Relaxed structures from a DFT study of an O vacancy near the interface of amorphous HfO2 on amorphous InGa3Zn2O8

They can include metastable forms and reference structures, such as a clean host or a free molecule. Learned potentials proposed many of the starting structures, and made any amorphous part.

A periodic cell (Ga60Hf80In20O319Zn40, charge +1, net moment 1 μB), relaxed in HSE06:
519
Lattice="11 11 0 -11 11 0 0 0 25.96" pbc="T T T"
O -4.764 8.414 0.026
Ga 0.856 15.851 0.141
Ga 0.858 4.869 0.181
O 0.61 1.347 0.391
O 0.622 12.363 0.416
Ga -9.216 9.385 0.543
Ga 1.805 9.376 0.587
O 4.478 5.745 0.742
O -6.743 10.998 0.663
O 4.284 11.006 0.664
O 4.468 16.765 0.749
O 0.508 8.088 0.84
O 0.459 19.117 0.826
O -0.735 5.86 0.946
O -7.601 8.467 0.912
O -0.762 16.851 0.93
O 3.451 8.47 0.981
Zn -6.25 12.898 0.979
Zn 4.73 12.91 0.982
In -1.253 2.452 1.116
In -1.26 13.463 1.107
O 7.749 9.967 1.233
O -3.304 9.983 1.298
Zn 7.141 8.013 1.581
O -3.855 16.87 1.63
O 1.829 5.524 1.677
O -3.843 5.86 1.715
Zn -3.722 11.867 1.687
Zn 7.282 11.854 1.663
O 1.756 16.522 1.658
Zn -3.949 7.975 1.786
In -1.24 9.826 1.833
In 9.804 9.844 1.786
O -9.951 10.398 1.937
O 1.021 10.383 1.964
Zn -5.365 15.589 2.016
Ga -6.534 9.778 2.091
Ga 4.515 9.773 2.083
Ga -9.609 12.306 2.142
O -4.793 13.65 2.125
O 6.168 13.633 2.145
Zn 5.648 15.604 2.067
Ga 1.378 12.309 2.157
O -7.863 13.049 2.183
O 3.122 13.043 2.195
Ga 0.457 17.791 2.229
Ga 0.512 6.777 2.267
O -2.003 7.794 2.344
O -1.978 18.774 2.302
O 0.559 3.021 2.392
O 0.549 14.057 2.418
Ga -2.153 16.667 2.394
O -2.111 3.747 2.548
Ga -2.113 5.638 2.53
O -1.677 11.893 2.479
O 9.305 11.86 2.506
In 3.416 17.779 2.45
In 3.469 6.805 2.578
O -2.086 14.796 2.584
Zn 2.607 3.871 2.694
Zn 2.556 14.853 2.72
O 5.353 8.012 2.821
O -5.818 8.086 2.854
O 5.798 11.016 2.921
O -5.25 11.067 2.971
O 1.701 7.876 3.157
O 1.656 18.837 3.154
O 4.218 4.949 3.408
O 4.16 15.922 3.375
O -0.406 5.788 3.545
O -7.692 10.167 3.476
O 3.356 10.165 3.471
Zn -3.481 13.925 3.597
Zn 7.499 13.935 3.579
O -0.565 16.895 3.592
Ga -9.531 9.661 3.738
Ga 1.508 9.681 3.727
Zn -6.968 12.011 3.685
Zn 4.041 12.012 3.696
Ga 0.127 4.051 3.89
Ga 0.052 15.112 3.882
O -0.618 20.628 3.912
O -0.753 9.663 3.976
O -9.872 11.762 4.108
O 1.15 11.762 4.085
O -3.171 17.228 4.225
O -2.818 6.064 4.294
Ga 6.322 7.463 4.286
Ga 6.753 10.57 4.39
In -1.653 18.863 4.441
In -1.986 7.98 4.492
Ga -4.279 10.66 4.455
In -0.94 11.8 4.509
In 10.034 11.786 4.54
O 1.786 15.384 4.545
O 1.87 4.178 4.569
O 7.41 8.909 4.615
Ga -5.596 7.884 4.705
O -3.942 8.893 4.665
O 3.453 17.941 4.875
O -0.797 2.952 5.043
O 3.288 6.82 4.983
O 7.953 11.887 4.994
O -2.997 11.962 4.952
O -0.812 13.984 5.043
O -4.465 14.604 5.053
O 6.571 14.591 5.077
Ga 3.389 5.01 5.207
Ga 3.378 16.1 5.151
O -7.309 12.944 5.267
O 3.636 12.985 5.252
Ga -3.795 5.211 5.544
O 1.569 9.338 5.586
Ga -3.901 16.188 5.645
O 1.585 20.309 5.606
O -5.119 6.45 5.711
O 5.832 6.558 5.784
O 5.702 11.064 5.844
O -5.145 11.229 5.974
In 1.888 12.227 6.032
In -9.087 12.257 6.001
Ga 2.652 8.001 6.131
Zn 5.01 13.965 6.115
Ga 2.75 19.049 6.146
Zn -5.93 13.854 6.177
O -6.44 8.703 6.344
O -1.289 7.906 6.445
O -1.215 18.824 6.452
O -0.204 11.334 6.563
O 10.637 11.26 6.596
Zn -0.031 9.335 6.701
Ga 7.205 11.927 6.715
Ga -0.559 3.406 6.806
O 4.099 4.484 6.834
Ga 4.511 10.057 6.812
Ga -3.562 12.051 6.777
Ga -0.567 14.384 6.812
O 4.005 15.557 6.815
Zn 0.021 20.3 6.767
Ga -6.269 10.382 7.122
O -2.951 16.054 7.189
O 1.03 2.594 7.306
O -3.054 5.185 7.252
O -0.445 5.157 7.261
O 1.052 13.64 7.304
O -0.407 16.124 7.304
Zn -5.339 7.255 7.406
O -7.982 11.019 7.387
O 3.038 11 7.409
Zn 5.661 7.4 7.457
O 6.245 13.258 7.503
O -1.91 2.395 7.621
Ga -1.879 6.605 7.604
O -4.663 13.299 7.571
O -1.893 13.301 7.606
Ga -1.809 17.517 7.635
O 2.069 18.406 7.721
O 1.995 7.46 7.754
O -2.68 10.729 7.785
O 5.738 9.293 7.894
O 8.083 10.804 7.92
O -3.597 7.638 8.228
Ga -1.085 11.627 8.218
Ga 9.747 11.705 8.18
Zn 0.897 5.895 8.313
Zn 0.961 16.879 8.316
O -3.445 18.386 8.314
In -3.331 3.601 8.647
O -5.207 10.405 8.601
O 0.403 9.813 8.676
In -3.294 14.566 8.693
Ga 4.158 15.725 8.747
O 0.465 20.729 8.684
Ga 4.226 4.651 8.753
Ga 7.492 9.206 8.772
O 4.542 6.62 8.882
O -6.451 6.688 8.883
Ga -3.554 9.4 8.86
Ga -8.79 10.346 8.909
Ga 2.214 10.322 8.924
Zn 1.774 2.636 9.011
Zn 1.718 13.661 9.03
Zn 5.355 12.784 9.149
O 3.716 13.927 9.15
O -0.818 6.881 9.207
Zn -5.532 12.539 9.194
O -7.233 13.866 9.154
O -0.731 17.837 9.245
Ga 2.848 7.355 9.458
O -4.972 15.601 9.535
O 5.98 15.634 9.472
Ga 2.868 18.41 9.463
O 2.353 5.451 9.597
O -7.523 9.193 9.574
O 2.409 16.459 9.622
O 3.425 9.142 9.659
Ga -0.28 8.676 10.015
O -9.068 11.775 9.982
O 1.917 11.779 9.96
O -1.108 11.978 10.047
O 9.829 11.955 10.015
Ga -0.24 19.639 10.025
O 8.974 9.242 10.079
O -2.054 9.304 10.133
O -3.828 13.042 10.114
O 7.086 13.1 10.096
In -4.681 6.624 10.175
In 6.35 6.588 10.171
O -2.155 4.155 10.428
O 6.431 8.88 10.382
O 4.736 11.577 10.447
O -4.576 8.824 10.478
O -2.136 15.154 10.457
O 1.314 7.799 10.608
O 1.388 18.81 10.635
O 1.117 3.144 10.747
Ga -1.454 5.854 10.678
Ga 4.831 9.794 10.742
Ga -6.129 9.883 10.686
Ga -1.441 16.857 10.711
O -6.186 11.7 10.776
O 1.115 14.144 10.771
Ga -2.697 11.925 11.031
Ga 8.23 11.956 10.98
Zn -10.574 11.416 11.088
Zn 0.462 11.423 11.137
O -2.868 6.838 11.165
In 3.309 12.938 11.174
In -7.701 12.992 11.21
O -2.86 17.845 11.195
Ga 1.839 4.796 11.4
Ga 1.86 15.78 11.432
Ga 7.957 8.819 11.636
Zn -3.74 14.467 11.588
Zn 7.293 14.517 11.59
O 3.537 4.021 11.687
O -0.037 5.307 11.691
Ga -3.054 8.795 11.68
O 3.541 14.952 11.717
O -0.017 16.307 11.719
O 0.088 20.57 11.844
O -5.909 6.629 11.856
O 5.117 6.683 11.857
O 0.087 9.585 11.857
In -0.703 3.125 12.038
In -0.702 14.131 12.064
O -3.309 10.674 12.221
O 7.64 10.691 12.162
O -6.475 9.343 12.386
Ga 4.728 5.064 12.521
Ga 1.125 8.015 12.494
O 4.639 9.419 12.473
O -2.617 13.089 12.515
O 8.375 13.089 12.477
Ga 4.723 16.022 12.535
Ga 1.161 19.015 12.509
O 0.014 1.268 12.795
O 2.108 6.305 12.818
O 0.024 12.275 12.828
O 2.128 17.287 12.838
O 2.877 11.925 12.907
O -8.148 11.951 12.943
O -4.772 15.125 12.981
O 6.229 15.096 12.986
Zn -5.305 8.02 13.18
Zn 5.755 8.013 13.226
O 1.277 3.699 13.331
O 7.645 8.277 13.341
O -0.406 7.388 13.415
O -3.401 8.222 13.363
O 1.289 14.692 13.355
O -0.375 18.39 13.428
Zn -0.601 10.4 13.476
Zn -0.584 21.403 13.458
Zn -7.522 10.212 13.629
Zn 3.454 10.188 13.667
O -1.291 4.178 13.811
O -1.283 15.186 13.832
Hf 0.253 5.5 13.87
Hf 0.268 16.499 13.892
O 2.124 8.607 14.039
Hf 1.571 1.919 14.102
Hf -3.568 11.791 14.107
Hf 7.419 11.774 14.079
Hf 1.609 12.912 14.106
O 2.127 19.599 14.061
O 4.303 5.242 14.366
O 4.31 16.224 14.379
Zn -2.083 7.438 14.529
Zn -2.044 18.492 14.521
Hf 3.179 6.916 14.713
O -2.056 10.672 14.738
O 8.945 10.671 14.699
O -5.251 13.027 14.725
O 5.746 12.998 14.714
Hf 3.195 17.906 14.721
O -6.065 7.921 14.966
O 4.935 7.913 14.975
O -10.447 10.79 15.056
O 0.556 10.775 15.054
Hf -5.262 15.016 15.053
Hf 5.74 14.989 15.056
O -4.868 10.611 15.272
O 6.143 10.594 15.275
O -2.501 13.121 15.348
O 8.476 13.11 15.322
O 1.664 5.669 15.363
O 1.677 16.661 15.384
O -7.686 10.567 15.527
O 3.294 10.571 15.549
O -7.969 13.432 15.502
O 3.072 13.429 15.494
O -3.666 5.027 15.594
O -0.921 5.921 15.612
O -3.671 16.043 15.619
O -0.908 16.932 15.633
O 0.401 2.191 15.752
Hf -1.863 4.06 15.811
O 0.452 13.167 15.76
Hf -1.86 15.081 15.827
Hf -1.028 11.84 16.108
Hf 9.949 11.836 16.092
Hf -6.395 11.981 16.11
Hf 4.624 11.958 16.125
O -3.021 18.896 16.14
O -3.042 7.873 16.158
Hf -9.411 9.442 16.152
Hf 1.567 9.443 16.18
Hf -4.829 8.846 16.427
Hf 6.178 8.838 16.437
O 2.717 7.675 16.599
O 2.723 18.67 16.603
O -0.002 8.084 16.709
O 0.011 19.099 16.715
O -5.594 14.946 17.044
O 5.421 14.946 17.045
O -0.041 4.106 17.064
Hf 0.673 6.176 17.074
Hf 1.853 13.977 17.149
O -0.035 15.089 17.065
Hf 0.685 17.185 17.09
Hf 1.826 2.975 17.151
O -0.859 10.363 17.489
O 10.099 10.375 17.491
O -5.509 7.171 17.553
O 5.502 7.17 17.568
O -5.062 12.194 17.613
O 5.972 12.203 17.613
O -2.55 4.273 17.725
Hf -1.862 8.482 17.738
O -2.548 15.248 17.744
Hf -1.858 19.477 17.744
Hf -4.148 5.608 17.81
Hf -4.146 16.588 17.824
O -1.464 1.841 17.861
O -6.045 9.688 17.929
O -3.499 9.691 17.889
O 4.94 9.707 17.902
O 7.486 9.66 17.909
O -8.834 10.077 17.89
O 2.153 10.067 17.916
O -1.452 12.805 17.888
O -7.509 12.864 17.887
O 3.52 12.857 17.881
O 2.171 4.818 18.007
O 2.183 15.813 18.016
Hf -7.308 8.062 18.44
Hf 3.695 8.069 18.439
O 1.046 1.753 18.552
O 1.086 12.77 18.558
O -2.756 6.843 18.688
O -2.748 17.82 18.679
Hf -5.733 13.817 18.805
Hf 5.29 13.826 18.808
Hf -0.944 3.653 18.908
O -0.243 5.764 18.916
Hf -0.924 14.618 18.916
O -0.235 16.734 18.922
O 1.671 7.511 18.997
O 1.664 18.491 18.989
Hf -4.603 10.917 19.206
Hf 6.419 10.928 19.206
Hf 10.095 11.434 19.228
Hf -0.932 11.381 19.256
Hf -8.329 11.483 19.313
Hf 2.69 11.492 19.312
O 6.1 15.745 19.437
O -0.862 8.446 19.544
O -4.883 15.713 19.455
O -0.861 19.4 19.544
O 3.84 6.417 19.655
O 3.841 17.429 19.667
O -4.097 13.074 19.799
O 6.924 13.091 19.808
Hf 1.781 5.621 19.916
Hf 1.785 16.601 19.922
O -6.382 11.926 19.985
O 4.643 11.928 19.982
O -7.735 9.402 20.09
O 3.284 9.404 20.094
O -2.653 10.791 20.11
O 8.38 10.805 20.085
O -10.218 10.763 20.156
O 0.785 10.785 20.185
O 0.738 3.897 20.317
O -2.127 4.533 20.29
O 0.75 14.871 20.334
O -2.107 15.5 20.311
O -1.12 2.08 20.445
O -1.094 13.041 20.441
O -6.814 14.438 20.436
O 4.199 14.434 20.437
Hf -1.536 17.488 20.449
Hf -1.543 6.515 20.451
Hf 0.974 8.77 20.505
Hf 0.964 19.755 20.504
O -4.874 9.745 20.923
O 6.149 9.746 20.902
O -8.646 12.593 21.127
O 2.392 12.571 21.134
Hf 4.72 5.323 21.19
Hf 4.738 16.321 21.18
O 0.404 6.8 21.27
O -2.952 7.694 21.331
Hf -3.456 14.29 21.26
Hf 7.591 14.281 21.28
O 0.408 17.771 21.273
O -2.937 18.681 21.316
Hf 0.561 2.296 21.529
Hf 0.587 13.242 21.514
O 2.65 5.611 21.746
O 2.662 16.591 21.747
Hf -2.921 9.636 21.804
Hf 8.114 9.633 21.764
Hf -6.633 9.048 21.868
Hf 4.383 9.057 21.87
O -0.759 9.484 21.929
O -0.717 20.464 21.911
O -4.371 4.923 21.994
O -5.724 7.183 22.015
O 5.277 7.19 21.996
Hf -6.808 13.007 21.996
Hf 4.225 13.005 22
O -4.386 15.933 22.001
O 2.275 8.452 22.142
O 2.279 19.432 22.137
O -1.876 5.747 22.508
O -6.77 10.967 22.531
O 4.27 10.968 22.538
O -4.801 13.162 22.51
O 6.229 13.167 22.515
O -1.886 16.747 22.542
O -2.301 2.819 22.918
O -2.325 13.792 22.879
O -6.79 14.972 22.898
O 4.233 14.966 22.9
Hf -3.793 17.718 22.947
Hf -3.782 6.696 22.957
O 0.482 3.477 23.128
Hf 1.616 6.787 23.069
O 0.497 14.429 23.119
Hf 1.628 17.766 23.063
O 0.425 0.95 23.229
O 0.43 11.917 23.244
O 7.113 8.772 23.405
O 8.681 10.753 23.449
O -3.877 8.737 23.465
O -2.356 10.751 23.499
Hf -0.369 10.151 23.734
Hf -0.322 21.155 23.712
Hf -1.326 4.366 23.841
Hf -1.31 15.304 23.789
O 0.324 8.224 23.974
O -6.759 8.929 24.022
O 4.221 8.916 24.023
O -7.844 12.719 24.027
O 3.169 12.704 24.024
O 0.339 19.206 23.953
O 3.07 6.362 24.417
Hf -3.911 13.229 24.397
Hf 7.094 13.255 24.411
O 3.078 17.358 24.416
O 0.292 5.806 24.509
O -5.236 5.981 24.482
O 5.745 5.992 24.459
O 0.281 16.79 24.495
Hf -7.085 10.87 24.558
Hf 3.936 10.858 24.568
Hf 1.256 2.184 24.676
O -4.924 11.333 24.717
O 6.096 11.348 24.705
Hf 1.279 13.151 24.679
Hf 4.114 4.491 24.773
O -2.579 6.722 24.762
Hf 4.127 15.496 24.77
O -2.631 17.816 24.781
O -9.095 10.317 24.946
O -2.987 4.009 24.991
O 1.94 10.326 25.005
O -2.966 14.993 24.961
Hf -3.527 9.935 25.134
Hf 7.503 9.959 25.064
Hf -0.818 7.375 25.401
Hf -6.401 7.466 25.364
Hf 4.577 7.454 25.383
O -5.583 14.036 25.403
O 5.411 14.037 25.412
Hf -0.826 18.377 25.356
O -0.339 3.513 25.531
O 2.312 3.828 25.477
O -1.409 9.435 25.512
O -0.342 14.498 25.515
O 2.318 14.818 25.463
O -1.375 20.456 25.459
Zn -3.803 16.511 25.727
Zn -3.785 5.539 25.806
O 6.212 8.469 25.898
O -2.793 12.388 25.905
O 8.218 12.385 25.902
